Relaxed structures: Fd-3m YPt2(111) on F-43m BeS(110)

4 cells of YPt2(111) on 6 of BeS(110), with [1-21] along [001]; the film is strained by +4.1% and −4.4% in the plane and +0.5% along its normal. The learned potential PET-MAD placed the film on the substrate, for up to three pairs of terminations. DFT then relaxed up to 6 Å on each side of the interface, with the rest of the substrate held and the rest of the film rigid, and the same atoms of each slab alone.

The interface (66 Be, 48 Pt, 66 S and 24 Y atoms), relaxed in r2SCAN+rVV10:
204
Lattice="0 9.7294 0 -10.3196 0 0 0 0 44.8" pbc="T T F"
S -8.602 3.59 7.21
S -5.162 3.59 7.21
S -1.722 3.59 7.21
S -8.602 8.455 7.21
S -5.162 8.455 7.21
S -1.722 8.455 7.21
Be -6.882 4.526 7.702
Be -3.442 4.526 7.702
Be -0.002 4.526 7.702
Be -6.882 9.39 7.702
Be -3.442 9.39 7.702
Be -0.002 9.39 7.702
S -10.318 1.22 9.018
S -6.878 1.22 9.018
S -3.438 1.22 9.018
Be -8.598 2.434 8.96
Be -5.158 2.434 8.96
Be -1.718 2.434 8.96
S -10.318 6.085 9.018
S -6.878 6.085 9.018
S -3.438 6.085 9.018
Be -8.598 7.299 8.96
Be -5.158 7.299 8.96
Be -1.718 7.299 8.96
S -8.599 3.641 10.716
S -5.159 3.641 10.716
S -1.72 3.641 10.716
Be -6.879 4.861 10.747
Be -3.439 4.861 10.747
Be 0.001 4.861 10.747
S -8.599 8.506 10.716
S -5.159 8.506 10.716
S -1.72 8.506 10.716
Be -6.879 9.726 10.747
Be -3.439 9.726 10.747
Be 0.001 9.726 10.747
S -6.88 1.216 12.44
S -3.44 1.216 12.44
S 0 1.216 12.44
Be -8.6 2.432 12.44
Be -5.16 2.432 12.44
Be -1.72 2.432 12.44
S -6.88 6.081 12.44
S -3.44 6.081 12.44
S 0 6.081 12.44
Be -8.6 7.297 12.44
Be -5.16 7.297 12.44
Be -1.72 7.297 12.44
Be -6.88 0 14.16
Be -3.44 0 14.16
Be 0 0 14.16
S -8.6 3.649 14.16
S -5.16 3.649 14.16
S -1.72 3.649 14.16
Be -6.88 4.865 14.16
Be -3.44 4.865 14.16
Be 0 4.865 14.16
S -8.6 8.513 14.16
S -5.16 8.513 14.16
S -1.72 8.513 14.16
S -6.88 1.216 15.88
S -3.44 1.216 15.88
S 0 1.216 15.88
Be -8.6 2.432 15.88
Be -5.16 2.432 15.88
Be -1.72 2.432 15.88
S -6.88 6.081 15.88
S -3.44 6.081 15.88
S 0 6.081 15.88
Be -8.6 7.297 15.88
Be -5.16 7.297 15.88
Be -1.72 7.297 15.88
Be -6.88 0 17.6
Be -3.44 0 17.6
Be 0 0 17.6
S -8.6 3.649 17.6
S -5.16 3.649 17.6
S -1.72 3.649 17.6
Be -6.88 4.865 17.6
Be -3.44 4.865 17.6
Be 0 4.865 17.6
S -8.6 8.513 17.6
S -5.16 8.513 17.6
S -1.72 8.513 17.6
S -6.88 1.216 19.32
S -3.44 1.216 19.32
S 0 1.216 19.32
Be -8.6 2.432 19.32
Be -5.16 2.432 19.32
Be -1.72 2.432 19.32
S -6.88 6.081 19.32
S -3.44 6.081 19.32
S 0 6.081 19.32
Be -8.6 7.297 19.32
Be -5.16 7.297 19.32
Be -1.72 7.297 19.32
S -5.176 3.635 21.015
S -8.595 3.654 21.032
S -1.731 3.662 21.044
Be -10.31 4.848 21.017
Be -3.469 4.85 21.02
S -8.605 8.518 21.031
S -5.149 8.527 21.044
S -1.704 8.5 21.015
Be -6.89 9.713 21.017
Be -3.411 9.715 21.02
Be -0.001 0.017 21.067
Be -6.879 4.881 21.067
Be -5.15 2.282 22.611
Be -1.731 7.147 22.612
S -6.921 1.193 22.701
S -3.376 1.179 22.734
S -3.504 6.044 22.734
S -10.279 6.058 22.702
Be -8.553 2.459 22.753
Be -1.742 2.522 22.804
Be -8.647 7.324 22.753
Be -5.138 7.386 22.804
S -0.051 1.281 22.858
S -6.83 6.145 22.858
S -5.053 3.349 24.344
S -1.827 8.214 24.345
S -8.38 3.746 24.417
S -8.82 8.611 24.417
Be -7.138 0.163 24.526
Be -6.428 4.815 24.502
Be -3.661 4.848 24.479
Be -10.061 5.028 24.526
Be -3.221 9.712 24.479
Be -0.451 9.679 24.501
S -1.62 3.837 24.571
S -5.26 8.701 24.571
Y -9.863 2.156 26.056
Y -7.336 7.023 26.055
Y -4.965 1.463 26.287
Y -1.915 6.326 26.286
Pt -2.051 0.484 26.423
Pt -4.83 5.349 26.424
Pt -7.504 0.668 26.688
Pt -9.695 5.534 26.688
Y -7.266 3.728 27.19
Y -9.934 8.591 27.19
Y -2.353 3.18 27.262
Y -4.527 8.046 27.262
Pt -9.946 3.469 28.626
Pt -7.253 8.334 28.627
Pt -4.79 3.458 28.719
Pt -2.089 8.322 28.72
Pt -3.613 0.868 28.758
Pt -3.266 5.733 28.757
Pt -8.781 0.874 29.031
Pt -1.02 1.132 28.974
Pt -8.418 5.738 29.03
Pt -5.859 5.998 28.976
Pt -6.21 1.127 29.057
Pt -0.67 5.992 29.058
Y -7.309 3.553 30.542
Y -2.134 3.607 30.549
Y -9.888 8.419 30.543
Y -4.745 8.472 30.549
Pt -4.638 2.031 31.05
Pt -9.91 2.155 31.064
Pt -2.243 6.896 31.05
Pt -7.293 7.02 31.064
Y -7.309 0.462 31.609
Y -2.149 0.462 31.609
Y -9.889 5.327 31.609
Y -4.729 5.327 31.609
Pt -9.887 0.419 33.27
Pt -4.727 0.419 33.27
Pt -8.598 2.853 33.266
Pt -6.018 2.85 33.272
Pt -3.438 2.853 33.266
Pt -0.858 2.85 33.272
Pt -7.307 5.284 33.27
Pt -2.147 5.284 33.27
Pt -8.598 7.715 33.272
Pt -6.018 7.717 33.266
Pt -3.438 7.715 33.272
Pt -0.858 7.717 33.266
Y -7.31 0.526 34.965
Y -2.15 0.526 34.965
Y -9.89 5.391 34.965
Y -4.73 5.391 34.965
Pt -7.313 3.711 35.426
Pt -2.153 3.711 35.426
Pt -9.893 8.575 35.426
Pt -4.733 8.575 35.426
Y -9.892 2.25 36.438
Y -4.732 2.25 36.438
Y -7.312 7.115 36.438
Y -2.152 7.115 36.438
Pt -8.613 4.693 37.523
Pt -6.009 4.693 37.523
Pt -3.453 4.693 37.523
Pt -0.849 4.693 37.523
Pt -8.589 9.557 37.523
Pt -6.033 9.558 37.523
Pt -3.429 9.557 37.523
Pt -0.873 9.558 37.523
Pt -7.313 2.189 37.61
Pt -2.154 2.189 37.61
Pt -9.893 7.054 37.61
Pt -4.734 7.054 37.61

The strained slab of Fd-3m YPt2(111) alone (48 Pt and 24 Y atoms), relaxed in r2SCAN+rVV10:
72
Lattice="0 9.7294 0 -10.3196 0 0 0 0 25.6" pbc="T T F"
Y -9.957 1.963 7.027
Y -4.82 1.896 7.119
Y -2.11 6.561 7.126
Y -7.163 6.86 7.141
Pt -7.149 0.174 7.57
Pt -2.028 0.451 7.575
Pt -10.081 4.96 7.588
Pt -4.789 5.09 7.583
Y -7.354 3.734 8.348
Y -9.915 8.604 8.319
Y -4.607 8.556 8.346
Y -2.218 3.556 8.377
Pt -8.779 1.253 9.556
Pt -8.448 6.112 9.576
Pt -3.62 1.203 9.701
Pt -3.277 6.053 9.685
Pt -5.858 6.303 9.839
Pt -6.213 1.44 9.862
Pt -0.685 6.292 9.869
Pt -2.146 8.591 9.913
Pt -1.031 1.393 9.958
Pt -9.906 3.758 10.032
Pt -4.755 3.75 9.995
Pt -7.32 8.633 9.987
Y -7.326 3.659 11.599
Y -2.163 3.66 11.614
Y -9.871 8.514 11.583
Y -4.725 8.515 11.594
Pt -9.807 1.976 12.045
Pt -7.356 6.845 12.027
Pt -2.188 6.877 12.041
Pt -4.713 1.992 12.05
Y -7.308 0.489 12.584
Y -2.149 0.489 12.584
Y -9.888 5.353 12.584
Y -4.729 5.353 12.584
Pt -9.886 0.446 14.245
Pt -4.727 0.446 14.245
Pt -8.598 2.879 14.241
Pt -6.018 2.877 14.247
Pt -3.438 2.879 14.241
Pt -0.858 2.877 14.247
Pt -7.306 5.31 14.245
Pt -2.147 5.31 14.245
Pt -8.597 7.742 14.247
Pt -6.018 7.744 14.241
Pt -3.438 7.742 14.247
Pt -0.858 7.744 14.241
Y -7.31 0.552 15.94
Y -2.15 0.552 15.94
Y -9.89 5.417 15.94
Y -4.73 5.417 15.94
Pt -7.312 3.737 16.401
Pt -2.153 3.737 16.401
Pt -9.892 8.602 16.401
Pt -4.732 8.602 16.401
Y -9.891 2.277 17.413
Y -4.732 2.277 17.413
Y -7.311 7.141 17.413
Y -2.152 7.141 17.413
Pt -8.613 4.72 18.498
Pt -6.009 4.719 18.498
Pt -3.453 4.72 18.498
Pt -0.849 4.719 18.498
Pt -8.589 9.584 18.498
Pt -6.033 9.585 18.498
Pt -3.429 9.584 18.498
Pt -0.873 9.585 18.498
Pt -7.313 2.216 18.585
Pt -2.153 2.216 18.585
Pt -9.893 7.08 18.585
Pt -4.733 7.08 18.585

The interface (66 Be, 48 Pt, 66 S and 24 Y atoms), relaxed in r2SCAN+rVV10:
204
Lattice="0 9.7294 0 -10.3196 0 0 0 0 44.8" pbc="T T F"
S -8.602 3.59 6.999
S -5.162 3.59 6.999
S -1.722 3.59 6.999
S -8.602 8.455 6.999
S -5.162 8.455 6.999
S -1.722 8.455 6.999
Be -6.882 4.526 7.491
Be -3.442 4.526 7.491
Be -0.002 4.526 7.491
Be -6.882 9.39 7.491
Be -3.442 9.39 7.491
Be -0.002 9.39 7.491
Be -8.598 2.434 8.749
Be -5.158 2.434 8.749
Be -1.718 2.434 8.749
Be -8.598 7.299 8.749
Be -5.158 7.299 8.749
Be -1.718 7.299 8.749
S -10.318 1.22 8.807
S -6.878 1.22 8.807
S -3.438 1.22 8.807
S -10.318 6.085 8.807
S -6.878 6.085 8.807
S -3.438 6.085 8.807
S -8.599 3.641 10.505
S -5.159 3.641 10.505
S -1.72 3.641 10.505
Be -6.879 4.861 10.536
Be -3.439 4.861 10.536
Be 0.001 4.861 10.536
S -8.599 8.506 10.505
S -5.159 8.506 10.505
S -1.72 8.506 10.505
Be -6.879 9.726 10.536
Be -3.439 9.726 10.536
Be 0.001 9.726 10.536
S -6.88 1.216 12.229
S -3.44 1.216 12.229
S 0 1.216 12.229
Be -8.6 2.432 12.229
Be -5.16 2.432 12.229
Be -1.72 2.432 12.229
S -6.88 6.081 12.229
S -3.44 6.081 12.229
S 0 6.081 12.229
Be -8.6 7.297 12.229
Be -5.16 7.297 12.229
Be -1.72 7.297 12.229
Be -6.88 0 13.949
Be -3.44 0 13.949
Be 0 0 13.949
S -8.6 3.649 13.949
S -5.16 3.649 13.949
S -1.72 3.649 13.949
Be -6.88 4.865 13.949
Be -3.44 4.865 13.949
Be 0 4.865 13.949
S -8.6 8.513 13.949
S -5.16 8.513 13.949
S -1.72 8.513 13.949
S -6.88 1.216 15.669
S -3.44 1.216 15.669
S 0 1.216 15.669
Be -8.6 2.432 15.669
Be -5.16 2.432 15.669
Be -1.72 2.432 15.669
S -6.88 6.081 15.669
S -3.44 6.081 15.669
S 0 6.081 15.669
Be -8.6 7.297 15.669
Be -5.16 7.297 15.669
Be -1.72 7.297 15.669
Be -6.88 0 17.389
Be -3.44 0 17.389
Be 0 0 17.389
S -8.6 3.649 17.389
S -5.16 3.649 17.389
S -1.72 3.649 17.389
Be -6.88 4.865 17.389
Be -3.44 4.865 17.389
Be 0 4.865 17.389
S -8.6 8.513 17.389
S -5.16 8.513 17.389
S -1.72 8.513 17.389
S -6.88 1.216 19.108
S -3.44 1.216 19.108
S 0 1.216 19.108
Be -8.6 2.432 19.108
Be -5.16 2.432 19.108
Be -1.72 2.432 19.108
S -6.88 6.081 19.108
S -3.44 6.081 19.108
S 0 6.081 19.108
Be -8.6 7.297 19.108
Be -5.16 7.297 19.108
Be -1.72 7.297 19.108
Be -0.003 0.003 20.828
S -5.154 3.65 20.804
S -1.728 3.647 20.826
S -8.603 3.651 20.815
Be -6.879 4.856 20.819
Be -3.437 4.868 20.828
Be -0.008 4.859 20.834
S -8.605 8.515 20.804
S -5.157 8.516 20.815
S -1.712 8.512 20.826
Be -6.88 9.721 20.819
Be -3.431 9.724 20.834
S -6.879 1.225 22.531
Be -8.587 2.424 22.515
Be -5.143 2.362 22.463
Be -1.728 2.417 22.535
S -6.881 6.089 22.53
Be -8.616 7.228 22.463
Be -5.172 7.288 22.514
Be -1.711 7.281 22.535
S -3.434 1.203 22.569
S -0.005 1.246 22.557
S -3.434 6.111 22.557
S -0.005 6.067 22.569
S -5.123 3.674 24.051
S -8.635 8.541 24.051
S -8.545 3.619 24.217
S -1.706 3.684 24.209
Be -6.836 4.796 24.162
Be -3.427 4.836 24.2
S -5.214 8.485 24.213
S -1.732 8.549 24.207
Be -6.923 9.664 24.165
Be -0.013 9.701 24.2
Be -10.276 4.814 24.277
Be -3.482 9.678 24.277
Pt -5.497 3.167 26.304
Pt -0.689 3.175 26.335
Pt -8.27 8.032 26.305
Pt -2.753 8.04 26.329
Pt -9.525 0.659 26.375
Pt -6.898 0.751 26.405
Pt -4.278 0.813 26.384
Pt -4.241 5.523 26.372
Pt -6.866 5.614 26.403
Pt -9.488 5.678 26.384
Pt -1.768 0.776 26.668
Pt -1.679 5.639 26.663
Y -8.236 3.166 26.979
Y -5.527 8.03 26.968
Y -3.038 3.229 27.855
Y -0.411 8.094 27.851
Pt -0.235 1.845 28.575
Pt -5.672 1.881 28.59
Pt -8.095 6.739 28.587
Pt -3.212 6.708 28.569
Y -8.034 0.106 29.028
Y -0.246 4.826 29.042
Y -5.732 4.986 29.028
Y -3.204 9.686 29.042
Pt -0.435 0.136 30.665
Pt -4.075 2.428 30.698
Pt -3.028 4.998 30.663
Pt -9.664 7.323 30.693
Pt -5.626 0.18 30.774
Pt -9.231 2.425 30.8
Pt -1.497 2.724 30.816
Pt -8.152 5.042 30.773
Pt -4.507 7.321 30.795
Pt -1.922 7.563 30.816
Pt -6.654 2.777 30.888
Pt -7.085 7.611 30.893
Y -8.157 0.199 32.425
Y -2.997 0.199 32.425
Y -5.577 5.064 32.425
Y -0.417 5.064 32.425
Pt -8.159 3.488 32.978
Pt -2.999 3.488 32.978
Pt -5.579 8.353 32.978
Pt -0.419 8.353 32.978
Y -5.589 1.893 33.414
Y -0.429 1.893 33.414
Y -8.169 6.758 33.414
Y -3.009 6.758 33.414
Pt -8.132 1.734 35.027
Pt -2.973 1.734 35.027
Pt -5.553 6.599 35.027
Pt -0.393 6.599 35.027
Pt -9.598 4.071 35.206
Pt -4.438 4.071 35.206
Pt -7.018 8.936 35.206
Pt -1.858 8.936 35.206
Pt -7.012 4.285 35.307
Pt -1.852 4.285 35.307
Pt -9.592 9.15 35.307
Pt -4.432 9.15 35.307
Y -5.637 1.774 36.667
Y -0.477 1.774 36.667
Y -8.217 6.639 36.667
Y -3.057 6.639 36.667
Pt -8.167 0.412 37.465
Pt -3.007 0.412 37.465
Pt -5.587 5.277 37.465
Pt -0.427 5.277 37.465
Y -8.212 3.559 37.861
Y -3.052 3.559 37.861
Y -5.632 8.424 37.861
Y -0.472 8.424 37.861

The strained slab of Fd-3m YPt2(111) alone (48 Pt and 24 Y atoms), relaxed in r2SCAN+rVV10:
72
Lattice="0 9.7294 0 -10.3196 0 0 0 0 25.6" pbc="T T F"
Pt -6.898 0.798 7.131
Pt -1.738 0.798 7.132
Pt -5.588 3.291 7.074
Pt -0.429 3.291 7.074
Pt -6.876 5.657 7.13
Pt -1.716 5.657 7.131
Pt -8.179 8.157 7.071
Pt -3.018 8.157 7.071
Pt -9.458 0.801 7.176
Pt -4.298 0.801 7.176
Pt -9.476 5.67 7.172
Pt -4.316 5.669 7.172
Y -3.018 3.25 8.293
Y -8.178 3.25 8.291
Y -5.593 8.113 8.282
Y -0.432 8.113 8.284
Pt -5.658 1.773 9.243
Pt -0.497 1.774 9.244
Pt -8.115 6.635 9.24
Pt -2.956 6.636 9.24
Y -8.182 0.107 9.741
Y -3.022 0.106 9.742
Y -5.589 4.981 9.743
Y -0.429 4.98 9.743
Pt -9.252 2.53 11.289
Pt -4.092 2.531 11.286
Pt -9.657 7.42 11.286
Pt -4.497 7.419 11.288
Pt -5.599 0.243 11.455
Pt -0.441 0.243 11.454
Pt -6.679 2.795 11.511
Pt -1.52 2.794 11.511
Pt -8.181 5.104 11.453
Pt -3.02 5.104 11.452
Pt -7.07 7.638 11.508
Pt -1.91 7.637 11.509
Y -8.166 0.206 13.075
Y -3.006 0.206 13.075
Y -5.586 5.071 13.075
Y -0.426 5.071 13.075
Pt -8.168 3.496 13.629
Pt -3.008 3.496 13.629
Pt -5.588 8.36 13.629
Pt -0.428 8.36 13.629
Y -5.598 1.901 14.064
Y -0.438 1.901 14.064
Y -8.178 6.765 14.064
Y -3.018 6.765 14.064
Pt -8.141 1.741 15.677
Pt -2.982 1.741 15.677
Pt -5.561 6.606 15.677
Pt -0.402 6.606 15.677
Pt -9.607 4.078 15.856
Pt -4.447 4.078 15.856
Pt -7.027 8.943 15.856
Pt -1.867 8.943 15.856
Pt -7.021 4.293 15.957
Pt -1.861 4.293 15.957
Pt -9.601 9.157 15.957
Pt -4.441 9.157 15.957
Y -5.646 1.782 17.318
Y -0.486 1.782 17.318
Y -8.226 6.646 17.318
Y -3.066 6.646 17.318
Pt -8.176 0.42 18.115
Pt -3.016 0.42 18.115
Pt -5.596 5.284 18.115
Pt -0.436 5.284 18.115
Y -8.221 3.567 18.512
Y -3.061 3.567 18.512
Y -5.641 8.431 18.512
Y -0.481 8.431 18.512

The interface (66 Be, 48 Pt, 66 S and 24 Y atoms), relaxed in r2SCAN+rVV10:
204
Lattice="0 9.7294 0 -10.3196 0 0 0 0 46.08" pbc="T T F"
S -8.602 3.59 6.989
S -5.162 3.59 6.989
S -1.722 3.59 6.989
S -8.602 8.455 6.989
S -5.162 8.455 6.989
S -1.722 8.455 6.989
Be -6.882 4.526 7.48
Be -3.442 4.526 7.48
Be -0.002 4.526 7.48
Be -6.882 9.39 7.48
Be -3.442 9.39 7.48
Be -0.002 9.39 7.48
Be -8.598 2.434 8.739
Be -5.158 2.434 8.739
Be -1.718 2.434 8.739
Be -8.598 7.299 8.739
Be -5.158 7.299 8.739
Be -1.718 7.299 8.739
S -10.318 1.22 8.796
S -6.878 1.22 8.796
S -3.438 1.22 8.796
S -10.318 6.085 8.796
S -6.878 6.085 8.796
S -3.438 6.085 8.796
S -8.599 3.641 10.494
S -5.159 3.641 10.494
S -1.72 3.641 10.494
Be -6.879 4.861 10.525
Be -3.439 4.861 10.525
Be 0.001 4.861 10.525
S -8.599 8.506 10.494
S -5.159 8.506 10.494
S -1.72 8.506 10.494
Be -6.879 9.726 10.525
Be -3.439 9.726 10.525
Be 0.001 9.726 10.525
S -6.88 1.216 12.218
S -3.44 1.216 12.218
S 0 1.216 12.218
Be -8.6 2.432 12.218
Be -5.16 2.432 12.218
Be -1.72 2.432 12.218
S -6.88 6.081 12.218
S -3.44 6.081 12.218
S 0 6.081 12.218
Be -8.6 7.297 12.218
Be -5.16 7.297 12.218
Be -1.72 7.297 12.218
Be -6.88 0 13.938
Be -3.44 0 13.938
Be 0 0 13.938
S -8.6 3.649 13.938
S -5.16 3.649 13.938
S -1.72 3.649 13.938
Be -6.88 4.865 13.938
Be -3.44 4.865 13.938
Be 0 4.865 13.938
S -8.6 8.513 13.938
S -5.16 8.513 13.938
S -1.72 8.513 13.938
S -6.88 1.216 15.658
S -3.44 1.216 15.658
S 0 1.216 15.658
Be -8.6 2.432 15.658
Be -5.16 2.432 15.658
Be -1.72 2.432 15.658
S -6.88 6.081 15.658
S -3.44 6.081 15.658
S 0 6.081 15.658
Be -8.6 7.297 15.658
Be -5.16 7.297 15.658
Be -1.72 7.297 15.658
Be -6.88 0 17.378
Be -3.44 0 17.378
Be 0 0 17.378
S -8.6 3.649 17.378
S -5.16 3.649 17.378
S -1.72 3.649 17.378
Be -6.88 4.865 17.378
Be -3.44 4.865 17.378
Be 0 4.865 17.378
S -8.6 8.513 17.378
S -5.16 8.513 17.378
S -1.72 8.513 17.378
S -6.88 1.216 19.098
S -3.44 1.216 19.098
S 0 1.216 19.098
Be -8.6 2.432 19.098
Be -5.16 2.432 19.098
Be -1.72 2.432 19.098
S -6.88 6.081 19.098
S -3.44 6.081 19.098
S 0 6.081 19.098
Be -8.6 7.297 19.098
Be -5.16 7.297 19.098
Be -1.72 7.297 19.098
S -8.621 3.67 20.794
S -5.162 3.66 20.826
S -1.74 3.66 20.804
Be -6.881 4.859 20.788
Be -0.019 4.86 20.788
S -8.611 8.51 20.834
S -5.178 8.514 20.794
S -1.737 8.504 20.832
Be -3.468 9.713 20.786
Be -0.013 9.712 20.799
Be -6.89 0.044 20.87
Be -3.461 4.908 20.885
S -3.482 1.229 22.524
S -0.025 1.246 22.515
Be -8.558 2.402 22.467
Be -5.273 2.419 22.541
Be -1.777 2.42 22.485
S -6.88 6.114 22.515
Be -5.11 7.303 22.526
S -6.924 1.221 22.567
S -0.027 6.102 22.56
Be -8.585 7.312 22.569
Be -1.804 7.271 22.562
S -3.464 6.054 22.656
Be -6.913 4.646 23.878
Be -0.068 4.563 23.873
Be -3.493 9.43 23.866
Be -0.02 9.553 23.955
S -5.237 8.57 24.142
S -8.646 3.642 24.228
S -1.791 3.599 24.214
S -8.665 8.492 24.322
S -1.726 8.513 24.347
S -5.302 3.542 24.36
Be -3.568 4.594 25.022
Be -7.463 8.803 26.074
Y -7.189 2.423 26.267
Y -4.659 7.339 26.372
Y -10.143 7.373 26.361
Y -2.175 2.267 26.519
Pt -3.586 4.844 27.284
Pt -6.103 0.119 27.589
Pt -7.208 7.243 27.718
Pt -8.778 5.09 27.783
Pt -8.749 9.607 27.769
Pt -0.964 0.116 27.871
Pt -6.201 4.719 27.902
Pt -4.681 2.346 28.004
Pt -9.738 2.351 27.957
Pt -1.077 4.646 27.959
Pt -2.147 7.135 28.027
Pt -3.585 9.571 27.992
Y -7.228 2.379 29.533
Y -9.73 7.298 29.567
Y -4.69 7.286 29.611
Y -2.064 2.457 29.672
Pt -4.469 4.207 29.946
Pt -9.749 4.069 30.018
Pt -7.179 8.905 29.975
Pt -2.03 8.909 30.055
Y -9.782 0.705 30.607
Y -4.636 0.715 30.623
Y -7.192 5.497 30.587
Y -2.019 5.629 30.613
Pt -7.18 0.792 32.244
Pt -2.02 0.792 32.244
Pt -8.471 3.223 32.24
Pt -5.891 3.225 32.245
Pt -3.312 3.223 32.24
Pt -0.731 3.225 32.245
Pt -9.76 5.657 32.244
Pt -4.6 5.657 32.244
Pt -8.471 8.09 32.245
Pt -5.891 8.088 32.24
Pt -3.311 8.09 32.245
Pt -0.732 8.088 32.24
Y -9.764 0.793 33.883
Y -4.604 0.793 33.883
Y -7.184 5.657 33.883
Y -2.024 5.657 33.883
Pt -7.187 2.37 34.423
Pt -2.027 2.37 34.423
Pt -9.767 7.234 34.423
Pt -4.607 7.234 34.423
Y -9.764 3.944 34.94
Y -4.604 3.944 34.94
Y -7.184 8.809 34.94
Y -2.024 8.809 34.94
Pt -8.488 1.499 36.586
Pt -5.895 1.487 36.585
Pt -3.328 1.499 36.586
Pt -0.735 1.487 36.585
Pt -7.183 3.951 36.57
Pt -2.023 3.951 36.57
Pt -8.475 6.351 36.585
Pt -5.908 6.363 36.586
Pt -3.315 6.351 36.585
Pt -0.748 6.363 36.586
Pt -9.763 8.816 36.57
Pt -4.603 8.816 36.57
Y -9.775 4.001 38.259
Y -4.615 4.001 38.259
Y -7.195 8.866 38.259
Y -2.035 8.866 38.259
Pt -9.767 0.561 38.831
Pt -4.607 0.561 38.831
Pt -7.187 5.426 38.831
Pt -2.027 5.426 38.831

The strained slab of Fd-3m YPt2(111) alone (48 Pt and 24 Y atoms), relaxed in r2SCAN+rVV10:
72
Lattice="0 9.7294 0 -10.3196 0 0 0 0 25.6" pbc="T T F"
Y -7.5 2.579 6.617
Y -2.34 2.579 6.617
Y -10.08 7.444 6.617
Y -4.92 7.444 6.617
Pt -6.365 0.376 7.974
Pt -1.205 0.376 7.974
Pt -8.945 5.241 7.974
Pt -3.785 5.241 7.974
Pt -9.893 2.532 8.058
Pt -4.733 2.532 8.058
Pt -6.396 4.801 8.059
Pt -1.236 4.801 8.059
Pt -7.313 7.397 8.058
Pt -2.153 7.397 8.058
Pt -8.976 9.665 8.059
Pt -3.816 9.666 8.059
Y -7.444 2.546 9.771
Y -2.284 2.545 9.771
Y -10.024 7.41 9.771
Y -4.864 7.41 9.771
Pt -10.002 4.177 10.194
Pt -4.842 4.177 10.194
Pt -7.422 9.041 10.194
Pt -2.262 9.042 10.194
Y -10.021 0.824 10.76
Y -4.862 0.824 10.76
Y -7.441 5.689 10.76
Y -2.281 5.688 10.76
Pt -7.434 0.887 12.422
Pt -2.275 0.887 12.422
Pt -8.726 3.319 12.418
Pt -6.145 3.321 12.424
Pt -3.566 3.319 12.418
Pt -0.986 3.321 12.424
Pt -10.014 5.752 12.422
Pt -4.854 5.752 12.422
Pt -8.725 8.186 12.424
Pt -6.146 8.183 12.418
Pt -3.565 8.186 12.424
Pt -0.986 8.183 12.418
Y -10.018 0.888 14.062
Y -4.858 0.888 14.062
Y -7.438 5.753 14.062
Y -2.278 5.753 14.062
Pt -7.441 2.465 14.601
Pt -2.281 2.465 14.601
Pt -10.021 7.33 14.601
Pt -4.861 7.33 14.601
Y -10.018 4.039 15.118
Y -4.858 4.039 15.118
Y -7.438 8.904 15.118
Y -2.278 8.904 15.118
Pt -7.437 4.047 16.749
Pt -2.277 4.047 16.749
Pt -10.017 8.911 16.749
Pt -4.857 8.911 16.749
Pt -8.742 1.594 16.764
Pt -6.149 1.582 16.764
Pt -3.582 1.594 16.764
Pt -0.989 1.582 16.764
Pt -8.729 6.447 16.764
Pt -3.569 6.447 16.764
Pt -6.162 6.459 16.764
Pt -1.002 6.459 16.764
Y -10.029 4.097 18.437
Y -4.87 4.097 18.437
Y -7.449 8.961 18.437
Y -2.29 8.961 18.437
Pt -10.021 0.657 19.01
Pt -4.861 0.657 19.01
Pt -7.441 5.521 19.01
Pt -2.281 5.521 19.01
